Relaxed structures: R-3m Bi(01-12) on Fddd RuGa2(010)

2 cells of Bi(01-12) on 2 of RuGa2(010), with [01-1-1] along [100]; the film is strained by −1.6% and −4.2% in the plane and +1.4% along its normal. The learned potential PET-MAD placed the film on the substrate, for up to three pairs of terminations. DFT then relaxed up to 6 Å on each side of the interface, with the rest of the substrate held and the rest of the film rigid, and the same atoms of each slab alone.

The interface (Bi16Ga44Ru22), relaxed in r2SCAN+rVV10:
82
Lattice="4.7142 0 0 0 8.6683 0 0 0 48" pbc="T T F"
Ga 2.378 4.318 7.11
Ga 0.021 8.652 7.11
Ru 1.189 2.159 7.854
Ru 3.546 6.493 7.854
Ga 0.018 4.331 8.292
Ga 2.375 8.665 8.292
Ga 3.542 2.168 8.947
Ga 1.185 6.502 8.947
Ru 2.36 4.332 9.811
Ru 0.003 8.666 9.811
Ga 1.183 2.163 10.374
Ga 3.54 6.497 10.374
Ga 0.002 4.331 11.107
Ga 2.359 8.665 11.107
Ru 3.538 2.166 11.802
Ru 1.181 6.5 11.802
Ga 0 0 12.416
Ga 2.357 4.334 12.416
Ga 1.179 2.167 13.137
Ga 3.536 6.501 13.137
Ru 2.357 0 13.796
Ru 0 4.334 13.796
Ga 3.536 2.167 14.456
Ga 1.179 6.501 14.456
Ga 0 0 15.176
Ga 2.357 4.334 15.176
Ru 1.179 2.167 15.836
Ru 3.536 6.501 15.836
Ga 2.357 0 16.495
Ga 0 4.334 16.495
Ga 3.536 2.167 17.216
Ga 1.179 6.501 17.216
Ru 0 0 17.875
Ru 2.357 4.334 17.875
Ga 1.179 2.167 18.535
Ga 3.536 6.501 18.535
Ga 2.357 0 19.255
Ga 0 4.334 19.255
Ru 3.536 2.167 19.915
Ru 1.179 6.501 19.915
Ga 0 0 20.574
Ga 2.357 4.334 20.574
Ga 1.179 2.167 21.295
Ga 3.536 6.501 21.295
Ru 2.357 0 21.954
Ru 0 4.334 21.954
Ga 3.536 2.167 22.614
Ga 1.179 6.501 22.614
Ga 0 0 23.334
Ga 2.357 4.334 23.334
Ru 1.177 2.173 24.003
Ru 3.53 6.509 24.002
Ga 2.364 0.012 24.626
Ga 0 4.345 24.605
Ga 3.539 2.181 25.382
Ga 1.173 6.518 25.364
Ru 0.003 0.021 26.029
Ru 2.371 4.356 26.026
Ga 1.188 2.185 26.776
Ga 3.528 6.535 26.801
Ga 2.322 0.032 27.344
Ga 0.06 4.352 27.291
Ru 3.549 2.191 28.042
Ru 1.155 6.535 28.028
Ga 2.559 4.518 28.631
Ga 4.569 8.593 28.678
Bi 1.333 2.189 29.945
Bi 0.136 5.201 30.386
Bi 2.31 7.418 30.467
Bi 0.102 0.123 32.457
Bi 3.337 3.055 32.844
Bi 3.3 6.825 34.39
Bi 0.977 4.497 34.463
Bi 1.929 1.012 34.704
Bi 3.601 2.553 37.611
Bi 3.601 6.887 37.611
Bi 1.007 0.387 37.83
Bi 1.007 4.721 37.83
Bi 3.412 2.565 40.669
Bi 3.412 6.899 40.669
Bi 1.357 0.399 41.008
Bi 1.357 4.734 41.008

The strained slab of R-3m Bi(01-12) alone (Bi16), relaxed in r2SCAN+rVV10:
16
Lattice="4.7142 0 0 0 8.6683 0 0 0 23.04" pbc="T T F"
Bi 3.947 3.085 6.46
Bi 3.947 7.419 6.46
Bi 1.277 0.917 6.997
Bi 1.277 5.251 6.997
Bi 3.67 3.083 9.553
Bi 3.67 7.417 9.553
Bi 1.578 0.916 10.06
Bi 1.578 5.251 10.06
Bi 3.884 3.084 13.127
Bi 3.884 7.418 13.127
Bi 1.29 0.918 13.345
Bi 1.29 5.253 13.345
Bi 3.694 3.096 16.185
Bi 3.694 7.431 16.185
Bi 1.639 0.931 16.524
Bi 1.639 5.265 16.524
